Relaxed surfaces of BaBe13 (P-6)

Miller indices refer to the conventional cell with roughly a = 8.2 Å, c = 9.3 Å. A slab's termination, or an adsorbate's site, needn't be the most stable one. Unless it was free, the lattice is the bulk crystal's, which may come from another functional.

A (0001) slab (12 Ba and 156 Be atoms), relaxed in r2SCAN with the first 110 atoms held:
168
Lattice="7.9273 0 0 0 13.7304 0 0 0 34.5754" pbc="T T F"
Be 0 0 12.594
Be 5.795 0.52 12.594
Be 3.648 1.05 12.594
Be 1.516 1.586 12.594
Be 7.318 2.125 12.594
Be 5.194 2.634 12.594
Be 3.049 3.181 12.594
Be 0.935 3.676 12.594
Be 6.68 4.218 12.594
Be 4.579 4.759 12.594
Be 2.428 5.275 12.594
Be 0.313 5.837 12.594
Be 6.109 6.33 12.594
Be 3.964 6.865 12.594
Be 1.832 7.385 12.594
Be 7.611 7.915 12.594
Be 5.48 8.451 12.594
Be 3.355 8.99 12.594
Be 1.23 9.499 12.594
Be 7.013 10.046 12.594
Be 4.898 10.541 12.594
Be 2.716 11.083 12.594
Be 0.615 11.624 12.594
Be 6.391 12.14 12.594
Be 4.277 12.702 12.594
Be 2.145 13.195 12.594
Be 0 4.577 14.331
Be 3.964 11.442 14.331
Be 1.231 0.351 14.41
Be 7.008 0.89 14.41
Be 4.882 1.397 14.41
Be 2.733 1.939 14.41
Be 4.276 3.529 14.41
Be 3.652 5.624 14.41
Be 5.195 7.216 14.41
Be 3.044 7.756 14.41
Be 0.918 8.262 14.41
Be 6.696 8.804 14.41
Be 0.313 10.394 14.41
Be 7.616 12.489 14.41
Be 0.61 2.463 14.489
Be 6.401 2.991 14.494
Be 2.136 4.048 14.494
Be 5.791 5.105 14.489
Be 1.526 6.162 14.489
Be 7.317 6.691 14.494
Be 4.574 9.328 14.489
Be 2.438 9.857 14.494
Be 6.1 10.913 14.494
Be 1.828 11.971 14.489
Be 5.489 13.027 14.489
Be 3.354 13.556 14.494
Ba 0 0 17.288
Ba 3.964 2.288 17.288
Ba 0 4.577 17.288
Ba 3.964 6.865 17.288
Ba 0 9.154 17.288
Ba 3.964 11.442 17.288
Be 0.61 2.463 20.086
Be 6.401 2.991 20.081
Be 2.136 4.048 20.081
Be 5.791 5.105 20.086
Be 1.526 6.162 20.086
Be 7.317 6.691 20.081
Be 4.574 9.328 20.086
Be 2.438 9.857 20.081
Be 6.1 10.913 20.081
Be 1.828 11.971 20.086
Be 5.489 13.027 20.086
Be 3.354 13.556 20.081
Be 1.231 0.351 20.165
Be 7.008 0.89 20.165
Be 4.882 1.397 20.165
Be 2.733 1.939 20.165
Be 4.276 3.529 20.165
Be 0 4.577 20.245
Be 3.652 5.624 20.165
Be 5.195 7.216 20.165
Be 3.044 7.756 20.165
Be 0.918 8.262 20.165
Be 6.696 8.804 20.165
Be 0.313 10.394 20.165
Be 3.964 11.442 20.245
Be 7.616 12.489 20.165
Be 0 0 21.982
Be 5.795 0.52 21.982
Be 3.648 1.05 21.982
Be 1.516 1.586 21.982
Be 7.318 2.125 21.982
Be 5.194 2.634 21.982
Be 3.049 3.181 21.982
Be 0.935 3.676 21.982
Be 6.68 4.218 21.982
Be 4.579 4.759 21.982
Be 2.428 5.275 21.982
Be 0.313 5.837 21.982
Be 6.109 6.33 21.982
Be 3.964 6.865 21.982
Be 1.832 7.385 21.982
Be 7.611 7.915 21.982
Be 5.48 8.451 21.982
Be 3.355 8.99 21.982
Be 1.23 9.499 21.982
Be 7.013 10.046 21.982
Be 4.898 10.541 21.982
Be 2.716 11.083 21.982
Be 0.615 11.624 21.982
Be 6.391 12.14 21.982
Be 4.277 12.702 21.982
Be 2.145 13.195 21.982
Ba 0.131 2.882 8.141
Ba 4.031 13.209 8.074
Ba 0.117 9.835 8.152
Be 1.226 0.356 10.663
Be 7.012 0.889 10.698
Be 4.883 1.4 10.713
Be 2.742 1.927 10.675
Be 4.269 3.521 10.691
Be 2.127 4.042 10.724
Be 5.801 5.098 10.709
Be 3.662 5.627 10.711
Be 1.528 6.159 10.706
Be 7.321 6.7 10.701
Be 5.187 7.216 10.705
Be 3.047 7.749 10.704
Be 4.579 9.33 10.698
Be 2.431 9.857 10.712
Be 6.105 10.915 10.712
Be 1.833 11.97 10.684
Be 7.627 12.49 10.672
Be 6.406 2.99 10.783
Be 0.003 4.577 10.777
Be 0.92 8.274 10.773
Be 6.706 8.803 10.779
Be 3.964 11.446 10.752
Be 5.493 13.025 10.79
Be 0.62 2.449 10.88
Be 0.311 10.403 10.888
Be 3.353 13.558 10.854
Be 0.617 2.466 23.712
Be 3.656 5.626 23.674
Be 3.964 11.432 23.688
Be 7.013 0.884 23.796
Be 6.408 2.988 23.836
Be 4.27 3.528 23.844
Be 5.791 5.102 23.82
Be 5.185 7.213 23.834
Be 1.838 11.972 23.841
Be 5.487 13.028 23.806
Be 3.356 13.562 23.782
Be 1.225 0.355 23.854
Be 4.885 1.4 23.911
Be 2.737 1.94 23.905
Be 2.139 4.05 23.882
Be 0.005 4.567 23.895
Be 1.535 6.158 23.866
Be 7.313 6.688 23.871
Be 3.054 7.739 23.86
Be 0.921 8.266 23.867
Be 6.709 8.803 23.87
Be 4.576 9.334 23.879
Be 2.443 9.865 23.868
Be 0.31 10.389 23.872
Be 6.094 10.92 23.851
Be 7.62 12.502 23.899
Ba 3.977 5.565 26.425
Ba 4 12.138 26.411
Ba 0.1 2.035 26.492

A (0001) slab (12 Ba and 156 Be atoms), relaxed in r2SCAN with the first 110 atoms held:
168
Lattice="7.9273 0 0 0 13.7304 0 0 0 34.5754" pbc="T T F"
Be 0 0 12.594
Be 5.795 0.52 12.594
Be 3.648 1.05 12.594
Be 1.516 1.586 12.594
Be 7.318 2.125 12.594
Be 5.194 2.634 12.594
Be 3.049 3.181 12.594
Be 0.935 3.676 12.594
Be 6.68 4.218 12.594
Be 4.579 4.759 12.594
Be 2.428 5.275 12.594
Be 0.313 5.837 12.594
Be 6.109 6.33 12.594
Be 3.964 6.865 12.594
Be 1.832 7.385 12.594
Be 7.611 7.915 12.594
Be 5.48 8.451 12.594
Be 3.355 8.99 12.594
Be 1.23 9.499 12.594
Be 7.013 10.046 12.594
Be 4.898 10.541 12.594
Be 2.716 11.083 12.594
Be 0.615 11.624 12.594
Be 6.391 12.14 12.594
Be 4.277 12.702 12.594
Be 2.145 13.195 12.594
Be 0 4.577 14.331
Be 3.964 11.442 14.331
Be 1.231 0.351 14.41
Be 7.008 0.89 14.41
Be 4.882 1.397 14.41
Be 2.733 1.939 14.41
Be 4.276 3.529 14.41
Be 3.652 5.624 14.41
Be 5.195 7.216 14.41
Be 3.044 7.756 14.41
Be 0.918 8.262 14.41
Be 6.696 8.804 14.41
Be 0.313 10.394 14.41
Be 7.616 12.489 14.41
Be 0.61 2.463 14.489
Be 6.401 2.991 14.494
Be 2.136 4.048 14.494
Be 5.791 5.105 14.489
Be 1.526 6.162 14.489
Be 7.317 6.691 14.494
Be 4.574 9.328 14.489
Be 2.438 9.857 14.494
Be 6.1 10.913 14.494
Be 1.828 11.971 14.489
Be 5.489 13.027 14.489
Be 3.354 13.556 14.494
Ba 0 0 17.288
Ba 3.964 2.288 17.288
Ba 0 4.577 17.288
Ba 3.964 6.865 17.288
Ba 0 9.154 17.288
Ba 3.964 11.442 17.288
Be 0.61 2.463 20.086
Be 6.401 2.991 20.081
Be 2.136 4.048 20.081
Be 5.791 5.105 20.086
Be 1.526 6.162 20.086
Be 7.317 6.691 20.081
Be 4.574 9.328 20.086
Be 2.438 9.857 20.081
Be 6.1 10.913 20.081
Be 1.828 11.971 20.086
Be 5.489 13.027 20.086
Be 3.354 13.556 20.081
Be 1.231 0.351 20.165
Be 7.008 0.89 20.165
Be 4.882 1.397 20.165
Be 2.733 1.939 20.165
Be 4.276 3.529 20.165
Be 0 4.577 20.245
Be 3.652 5.624 20.165
Be 5.195 7.216 20.165
Be 3.044 7.756 20.165
Be 0.918 8.262 20.165
Be 6.696 8.804 20.165
Be 0.313 10.394 20.165
Be 3.964 11.442 20.245
Be 7.616 12.489 20.165
Be 0 0 21.982
Be 5.795 0.52 21.982
Be 3.648 1.05 21.982
Be 1.516 1.586 21.982
Be 7.318 2.125 21.982
Be 5.194 2.634 21.982
Be 3.049 3.181 21.982
Be 0.935 3.676 21.982
Be 6.68 4.218 21.982
Be 4.579 4.759 21.982
Be 2.428 5.275 21.982
Be 0.313 5.837 21.982
Be 6.109 6.33 21.982
Be 3.964 6.865 21.982
Be 1.832 7.385 21.982
Be 7.611 7.915 21.982
Be 5.48 8.451 21.982
Be 3.355 8.99 21.982
Be 1.23 9.499 21.982
Be 7.013 10.046 21.982
Be 4.898 10.541 21.982
Be 2.716 11.083 21.982
Be 0.615 11.624 21.982
Be 6.391 12.14 21.982
Be 4.277 12.702 21.982
Be 2.145 13.195 21.982
Ba 7.917 0.763 8.13
Ba 0.072 8.468 8.13
Ba 3.982 11.471 8.068
Be 4.885 1.401 10.683
Be 2.734 1.933 10.692
Be 6.412 2.982 10.717
Be 4.274 3.52 10.714
Be 2.139 4.049 10.72
Be 0.004 4.579 10.692
Be 5.795 5.105 10.721
Be 3.662 5.63 10.713
Be 1.526 6.171 10.718
Be 5.195 7.221 10.695
Be 3.045 7.753 10.685
Be 4.572 9.338 10.71
Be 2.437 9.86 10.697
Be 0.312 10.386 10.743
Be 6.1 10.911 10.698
Be 1.834 11.973 10.695
Be 7.621 12.502 10.73
Be 5.493 13.026 10.702
Be 3.36 13.546 10.712
Be 1.233 0.344 10.814
Be 0.612 2.461 10.769
Be 7.32 6.697 10.758
Be 6.701 8.807 10.81
Be 7.005 0.883 10.859
Be 0.927 8.269 10.863
Be 3.968 11.441 10.887
Be 4.891 1.404 23.712
Be 0.004 4.575 23.688
Be 3.041 7.748 23.716
Be 2.737 1.942 23.765
Be 4.276 3.521 23.832
Be 3.657 5.637 23.845
Be 5.196 7.21 23.761
Be 4.575 9.326 23.806
Be 3.357 13.562 23.817
Be 1.232 0.356 23.88
Be 7.009 0.888 23.89
Be 0.608 2.473 23.865
Be 6.4 2.995 23.879
Be 2.137 4.046 23.877
Be 5.797 5.108 23.88
Be 1.529 6.16 23.873
Be 7.323 6.68 23.863
Be 0.921 8.266 23.892
Be 6.698 8.799 23.884
Be 2.448 9.847 23.858
Be 0.311 10.385 23.861
Be 6.102 10.914 23.856
Be 3.967 11.444 23.883
Be 1.832 11.971 23.854
Be 7.626 12.495 23.862
Be 5.489 13.036 23.857
Ba 4.036 1.603 26.445
Ba 3.954 7.628 26.446
Ba 0.019 4.606 26.508

A (12-32) slab (15 Ba and 195 Be atoms), relaxed in r2SCAN with the first 79 atoms held:
210
Lattice="12.287 0 0 -2.058 18.3101 0 0 0 27.2573" pbc="T T F"
Be 10.027 13.775 11.582
Be 0.768 14.752 11.584
Ba 1.528 9.442 11.685
Be 9.047 11.846 11.736
Be 9.761 17.65 11.673
Be -0.212 12.79 11.757
Be 8.902 15.619 11.768
Be 8.065 9.873 11.926
Be 11.024 10.875 11.961
Be 7.796 13.727 12.02
Be 7.069 7.93 12.067
Be 10.108 8.875 12.105
Be 6.877 11.731 12.166
Be 6.105 5.976 12.27
Be 5.114 4.007 12.442
Be 8.999 6.985 12.358
Be 5.83 9.812 12.368
Ba 4.085 13.162 12.442
Be 8.136 4.957 12.457
Be 4.841 7.855 12.545
Be 4.136 2.051 12.622
Be 7.096 3.029 12.679
Be 3.927 5.871 12.678
Be 3.147 0.08 12.8
Be 6.169 1.043 12.805
Be 2.932 3.897 12.848
Be 1.964 1.947 13.038
Be 0.102 16.434 12.967
Be 3.13 17.391 12.976
Be -0.885 14.483 13.13
Be 2.088 15.479 13.191
Ba 6.643 16.881 13.199
Be -1.09 18.284 13.205
Be 10.433 12.534 13.317
Be 1.093 13.505 13.361
Be 10.159 16.37 13.418
Be 9.435 10.565 13.479
Be 0.124 11.555 13.551
Be 9.17 14.412 13.596
Be 8.477 8.626 13.676
Be -0.872 9.582 13.719
Be 8.249 12.425 13.719
Be 7.47 6.623 13.853
Be 10.498 7.601 13.855
Be 7.204 10.498 13.944
Ba 11.258 2.291 13.956
Be 6.49 4.694 14.007
Be 9.517 5.638 14.028
Be 6.345 8.468 14.039
Be 5.507 2.721 14.197
Be 8.467 3.724 14.232
Be 4.512 0.778 14.338
Be 5.239 6.575 14.291
Be 7.551 1.724 14.376
Be 4.32 4.579 14.437
Be 1.49 17.134 14.541
Be 3.273 2.661 14.639
Be 4.384 18.144 14.629
Ba 1.528 6.01 14.713
Be 0.499 15.165 14.713
Be 3.52 16.116 14.727
Be 2.284 0.703 14.815
Be -0.479 13.21 14.893
Be 2.48 14.187 14.95
Be -0.688 17.029 14.949
Be 10.819 11.239 15.07
Be 1.554 12.201 15.075
Be -1.683 15.055 15.119
Be 9.832 9.282 15.238
Be 0.573 10.239 15.247
Be 9.636 13.105 15.308
Be 8.845 7.331 15.401
Be -0.469 8.327 15.462
Ba 4.085 9.73 15.47
Be 8.64 11.133 15.476
Be 7.876 5.383 15.588
Be 10.823 6.353 15.632
Be 7.601 9.219 15.689
Be 6.878 3.413 15.75
Be -1.273 17.565 7.478
Be 9.572 15.808 7.722
Be 2.519 0.666 7.88
Be 0.246 1.208 8.101
Be 8.282 14.111 8.101
Be 0.543 16.961 8.148
Be 9.01 17.781 8.229
Be -0.802 15.368 8.353
Be 7.201 12.308 8.455
Ba 1.329 12.623 8.456
Be 10.28 13.566 8.519
Be 7.601 16.032 8.483
Be 5.393 8.53 8.747
Be 6.225 10.482 8.663
Be 9.224 11.576 8.731
Be 6.277 14.157 8.712
Be 3.455 4.441 8.948
Be 4.477 6.512 8.853
Be 8.184 9.554 8.907
Be 5.068 12.333 8.932
Be 2.24 2.492 9.071
Be 7.291 7.531 9.144
Be 4.119 10.351 9.108
Be 3.35 8.294 9.191
Ba 3.971 16.47 9.23
Be 6.366 5.555 9.336
Be 2.457 6.273 9.406
Be 4.277 1.695 9.452
Be 5.39 3.637 9.496
Be 1.412 0.605 9.631
Be 1.497 4.335 9.615
Be -1.644 17.005 9.586
Be 1.347 18.044 9.739
Be 0.205 2.521 9.836
Be 9.527 15.133 9.778
Be 11.572 0.603 9.95
Ba 8.674 2.021 9.894
Be 0.497 15.966 9.916
Be 8.594 13.173 9.994
Be -0.69 14.139 10.097
Be 8.373 17.043 10.146
Be 7.681 11.149 10.187
Be 10.705 12.142 10.17
Be 9.764 10.141 10.316
Be 7.34 15.045 10.338
Ba 11.142 5.998 10.433
Be 6.671 9.21 10.372
Be 5.672 7.23 10.506
Be 6.464 13.005 10.463
Be 4.617 5.28 10.63
Be 8.719 8.224 10.564
Be 5.523 11.044 10.616
Be 7.78 6.235 10.742
Be 3.62 3.34 10.79
Be 4.547 9.088 10.791
Be 6.754 4.286 10.947
Be 3.551 7.128 10.965
Be 2.763 1.359 11.062
Be 5.714 2.312 11.074
Be 4.789 0.375 11.269
Be 2.439 5.245 11.255
Be -0.273 17.691 11.256
Be 1.434 3.262 11.407
Be -1.263 15.77 11.37
Be 0.597 1.251 11.509
Be 1.731 16.733 11.477
Be 9.846 4.411 15.764
Be 6.619 7.251 15.872
Ba 6.526 13.616 15.878
Be 5.936 1.497 15.956
Be 8.859 2.424 15.978
Be 5.651 5.294 15.992
Be 7.948 0.465 16.139
Be 2.843 17.795 16.08
Be 4.624 3.369 16.224
Be 1.874 15.854 16.243
Be 3.774 1.343 16.323
Be 0.921 13.851 16.421
Be 4.827 16.834 16.362
Be -0.103 11.934 16.588
Be 3.789 14.921 16.58
Be 0.636 17.745 16.582
Be 2.907 12.908 16.686
Be -0.252 15.713 16.689
Be -1.055 9.952 16.773
Be 1.796 11.027 16.946
Be -1.302 13.798 16.906
Be 10.211 7.988 16.957
Be 0.926 9.016 17.003
Be 9.248 6.047 17.14
Be 9.956 11.831 17.115
Be 8.308 4.049 17.249
Be 11.328 5.055 17.218
Be -0.143 7.05 17.195
Be 9.081 9.816 17.221
Be 10.396 3.107 17.435
Be 7.967 7.927 17.467
Be 7.102 5.881 17.579
Be 6.283 0.197 17.708
Be 9.292 1.123 17.676
Be 7.322 2.195 17.724
Be 6.063 3.981 17.657
Ba 9.384 16.678 17.693
Be 6.299 17.436 17.725
Be 5.119 2.025 17.902
Be 3.212 16.585 17.896
Be 4.154 0.081 18.042
Ba 1.683 2.539 18.035
Be 5.325 15.492 17.981
Be 3.517 11.469 18.119
Be 4.38 13.487 18.094
Be 2.245 14.6 18.07
Be 1.098 16.43 18.229
Be 1.538 7.566 18.332
Be 2.575 9.507 18.258
Be 1.306 12.643 18.282
Be 0.301 10.642 18.435
Be 0.134 14.431 18.373
Be 0.587 5.698 18.639
Be -0.642 8.641 18.578
Be -0.832 12.464 18.586
Be 10.675 6.603 18.792
Be 10.48 10.467 18.755
Be 9.487 4.834 18.948
Ba 4.381 6.407 18.869
Be 9.499 8.525 18.917
Be 9.119 2.826 19.022
Ba 6.839 10.745 19.037
Be 11.417 4.239 19.091
Be 7.483 4.396 19.128
Be 8.438 6.612 19.105

A (12-32) slab (15 Ba and 195 Be atoms), relaxed in r2SCAN with the first 79 atoms held:
210
Lattice="12.287 0 0 -2.058 18.3101 0 0 0 27.2099" pbc="T T F"
Be 4.647 3.346 11.492
Ba 6.643 13.449 11.504
Be 3.787 1.316 11.588
Be 1.875 15.853 11.556
Be 4.902 16.796 11.576
Be 0.892 13.88 11.745
Be 3.852 14.882 11.781
Be 0.624 17.734 11.839
Be -0.104 11.937 11.887
Be 2.936 12.882 11.924
Be -0.295 15.738 11.985
Be -1.067 9.983 12.089
Be 1.826 10.992 12.178
Be -1.343 13.819 12.187
Be 10.229 8.014 12.261
Be 0.963 8.964 12.276
Ba 9.2 17.169 12.261
Be 9.251 6.058 12.442
Be 9.956 11.862 12.364
Be -0.077 7.036 12.498
Be 9.042 9.878 12.497
Be 8.262 4.087 12.619
Be 11.283 5.049 12.624
Be 8.047 7.904 12.667
Be 7.275 2.131 12.786
Be 10.303 3.088 12.796
Be 6.288 0.179 12.949
Be 7.078 5.954 12.857
Be 9.26 1.175 13.01
Ba 1.528 2.578 13.018
Be 6.082 3.981 13.025
Be 3.26 16.541 13.137
Be 5.044 2.067 13.238
Be 6.207 17.512 13.181
Be 2.263 14.572 13.299
Be 4.056 0.109 13.415
Be 5.238 15.562 13.371
Be 1.304 12.633 13.496
Be 4.242 13.589 13.538
Be 1.077 16.432 13.538
Be 0.297 10.63 13.672
Be 3.325 11.608 13.675
Ba 4.085 6.298 13.775
Be -0.683 8.701 13.827
Be 2.345 9.645 13.847
Be 0.032 14.505 13.763
Be -0.828 12.475 13.859
Be 10.622 6.728 14.016
Be 1.294 7.73 14.052
Be 10.354 10.582 14.11
Be 9.626 4.785 14.158
Be 0.379 5.731 14.195
Be 9.434 8.586 14.256
Be 8.663 2.831 14.36
Be 11.556 3.84 14.449
Be 7.672 0.862 14.532
Be 10.693 1.813 14.547
Be 8.387 6.668 14.458
Ba 6.643 10.017 14.532
Be 7.399 4.71 14.635
Be 4.635 17.217 14.713
Be 6.485 2.726 14.768
Be 7.595 18.194 14.769
Be 5.49 0.752 14.938
Be 3.646 15.246 14.89
Be 6.668 16.208 14.895
Be 2.659 13.289 15.057
Be 5.688 14.246 15.067
Be 2.463 17.112 15.128
Be 1.673 11.338 15.22
Be 4.645 12.334 15.281
Ba 9.2 13.737 15.289
Be 1.467 15.139 15.296
Be 0.703 9.39 15.408
Be 3.65 10.36 15.451
Be 0.429 13.226 15.509
Be -0.295 7.42 15.57
Be 2.681 8.41 15.642
Be -0.559 11.267 15.686
Be 4.857 1.351 7.446
Be 1.375 17.884 7.717
Be 6.61 2.774 7.895
Be 6.662 0.747 8.147
Be 4.336 3.292 8.108
Ba 6.027 15.852 8.148
Be 2.85 1.549 8.208
Be 0.087 16.195 8.175
Be 3.274 17.464 8.363
Be -1.004 14.436 8.486
Be 2.121 15.62 8.494
Be -0.589 18.109 8.463
Be 10.452 12.517 8.599
Be 9.558 10.554 8.708
Be 1.001 13.61 8.699
Be 10.257 16.308 8.724
Be 8.622 8.5 8.798
Be 0.087 11.558 8.938
Be 9.182 14.373 8.926
Ba 10.825 1.621 9.04
Be 7.477 6.404 9.049
Be 8.367 12.35 8.992
Be 6.276 4.578 9.125
Be -0.842 9.563 9.138
Be 7.517 10.296 9.202
Be 8.312 3.828 9.428
Be 10.516 7.627 9.352
Be 6.639 8.289 9.392
Be 9.51 5.708 9.453
Be 4.513 0.779 9.558
Be 5.511 2.659 9.637
Be 5.389 6.488 9.587
Be 7.572 1.788 9.7
Ba 1.338 5.904 9.709
Be 4.29 4.578 9.825
Be 1.384 17.2 9.783
Be 4.565 18.065 9.927
Be 3.317 2.685 9.954
Be 0.5 15.181 9.989
Be 3.501 16.148 10.05
Be 2.262 0.78 10.147
Be 2.596 14.151 10.131
Be -0.496 13.212 10.193
Ba 3.985 9.964 10.284
Be 10.802 11.237 10.349
Be -0.72 17.035 10.254
Be 1.537 12.24 10.361
Be -1.681 15.053 10.446
Be 9.762 9.298 10.482
Be 8.731 7.344 10.616
Be 0.604 10.248 10.556
Be 9.66 13.099 10.597
Be -0.411 8.309 10.768
Be 8.664 11.138 10.764
Be 7.84 5.37 10.86
Be 9.929 4.332 11.031
Be 10.85 6.337 10.951
Be 7.579 9.228 11.037
Be 6.88 3.393 11.067
Be 5.937 1.428 11.245
Be 6.568 7.273 11.225
Be 8.865 2.463 11.287
Be 5.696 5.24 11.274
Be 7.994 0.454 11.417
Be 2.851 17.796 11.358
Be 11.02 5.459 15.736
Be 1.689 6.451 15.75
Ba -0.611 17.611 15.781
Be 10.042 3.514 15.941
Be 0.798 4.436 15.918
Be 10.771 9.29 15.851
Be 9.741 7.357 16.016
Be 9.042 1.553 16.07
Be 8.87 5.354 16.119
Be -0.238 2.519 16.165
Be 6.026 17.865 16.239
Be 10.958 0.638 16.422
Be 7.805 3.442 16.396
Be 5.012 15.944 16.409
Be 6.917 1.419 16.514
Be 8.018 16.932 16.512
Be 4.066 13.969 16.585
Be 3.792 17.818 16.727
Be 3.042 11.999 16.776
Be 6.03 13.046 16.823
Be 6.915 15.039 16.768
Be 2.79 15.847 16.935
Be 2.077 10.048 16.957
Be 4.973 11.074 17.031
Be 1.91 13.837 17.047
Be 1.088 8.059 17.109
Be 4.112 9.069 17.123
Be 0.158 6.078 17.222
Be 3.181 7.137 17.254
Be 0.829 11.908 17.279
Be 2.266 5.193 17.432
Be -0.098 9.926 17.413
Ba 4.247 2.421 17.566
Be 11.188 7.926 17.569
Be 10.368 2.281 17.725
Be 1.092 3.201 17.659
Be 10.18 6.034 17.652
Be 11.425 4.237 17.756
Be 9.4 0.32 17.897
Be 0.172 1.213 17.852
Be 9.248 4.083 17.874
Ba 6.769 6.378 17.95
Be 8.615 15.491 17.949
Be 9.478 17.496 17.944
Be 8.25 2.14 18.056
Be 6.711 11.568 18.071
Be 7.7 13.506 18.067
Be 6.425 16.657 18.105
Be 7.299 0.139 18.198
Be 5.412 14.668 18.248
Be 5.775 9.665 18.361
Be 4.479 12.669 18.397
Be 4.28 16.482 18.399
Be 3.497 10.63 18.606
Be 3.31 14.478 18.569
Be 2.421 8.702 18.732
Ba 9.456 10.22 18.805
Be 2.348 12.505 18.756
Be 1.425 6.851 18.897
Be 4.475 8.044 18.898
Be 1.31 10.6 18.927
Ba -0.407 14.606 18.868
Be 0.97 4.848 18.989
Be 3.4 6.179 19.043
Be -0.618 6.455 19.105
Be 0.29 8.592 19.055
